Relaxed surfaces of ZnNiGe2O6 (R3)

Miller indices refer to the conventional cell with roughly a = 4.9 Å, c = 13.7 Å. A slab's termination, or an adsorbate's site, needn't be the most stable one. Unless it was free, the lattice is the bulk crystal's, which may come from another functional.

A (0001) slab (8 Ge, 4 Ni, 24 O and 4 Zn atoms, net moment 0.1 μB), relaxed in r2SCAN with the first 20 atoms held:
40
Lattice="4.9463 0 0 -2.4731 4.2836 0 0 0 31.5603" pbc="T T F"
Ni 2.473 1.428 11.577
O 0.683 1.5 12.517
O -1.515 2.942 12.517
O 0.832 4.125 12.517
Ge 0 0 13.376
Ge 0 2.856 13.706
O -0.64 1.355 14.63
O 1.62 3.052 14.63
O -0.98 4.16 14.63
Zn 2.473 1.428 15.396
Ni 0 0 16.164
O 3.156 0.072 17.104
O 0.958 1.514 17.104
O 3.306 2.697 17.104
Ge 0 2.856 17.963
Ge 2.473 1.428 18.293
O -0.854 1.624 19.217
O 1.493 2.732 19.217
O -0.64 4.211 19.217
Zn 0 0 19.983
Ni 0 2.856 7.406
O 3.403 0.124 7.9
O 0.879 1.274 7.9
O 3.137 2.885 7.9
Ge 2.473 1.428 8.838
Ge 0 0 9.027
O 1.607 0.178 10.013
O 3.989 1.303 10.013
O 1.823 2.803 10.013
Zn 0 2.856 10.858
Ni 0 2.856 20.779
O 3.407 0.091 21.683
O 0.848 1.288 21.683
O 3.164 2.905 21.683
Ge 2.473 1.428 22.677
Ge 0 0 22.836
O 1.568 0.192 23.793
O 3.996 1.262 23.793
O 1.855 2.829 23.793
Zn 0 2.856 24.049
